Relaxed point defects in Sr2Ti2As2OF2 (I4/mmm)

Each is one defect in a periodic cell, named by the atoms that it adds and removes. Nearby atoms may have rearranged, and its site needn't be the most stable one. Unless it was free, the lattice is the bulk crystal's, which may come from another functional.

One interstitial He atom (As8F8HeO4Sr8Ti8), relaxed in r2SCAN with the lattice free:
37
Lattice="0.0005 -8.0975 -0.0002 -8.098 0.0005 -0.0003 6.0729 6.0726 -9.8625" pbc="T T T"
O -2.002 -2.005 -9.803
Ti 0.021 -1.975 -9.804
O 2.048 -2.005 -9.773
Ti 4.074 -2.028 -9.828
Ti -1.979 0.02 -9.829
Ti 2.024 0.021 -9.828
O -2.002 2.043 -9.816
Ti 0.022 2.014 -9.805
O 2.048 2.043 -9.803
Ti 4.072 2.066 -9.829
Ti -2.032 4.067 -9.805
Ti 2.077 4.066 -9.804
As 0.016 0.025 -8.008
As 4.078 0.025 -8.044
As 0.016 4.061 -8.014
As 4.078 4.061 -8.008
Sr 2.048 -2.005 -6.469
Sr -2.001 -2.005 -6.35
Sr 2.047 2.044 -6.35
Sr -2.001 2.044 -6.337
F 2.049 -4.07 -4.933
F -2.003 -4.038 -4.901
F -3.987 -2.005 -4.938
F -0.017 -2.004 -4.933
F -2.002 0.028 -4.906
F 2.047 0.058 -4.938
F -4.018 2.044 -4.906
F 0.014 2.042 -4.901
He 2.047 -2.005 -4.214
Sr -4.019 -4.036 -3.492
Sr 0.016 -4.037 -3.492
Sr -4.02 0.026 -3.495
Sr 0.016 0.026 -3.491
As -6.047 -6.057 -1.775
As -2.004 -6.057 -1.759
As -2.005 -2.001 -1.774
As -6.047 -2.002 -1.649
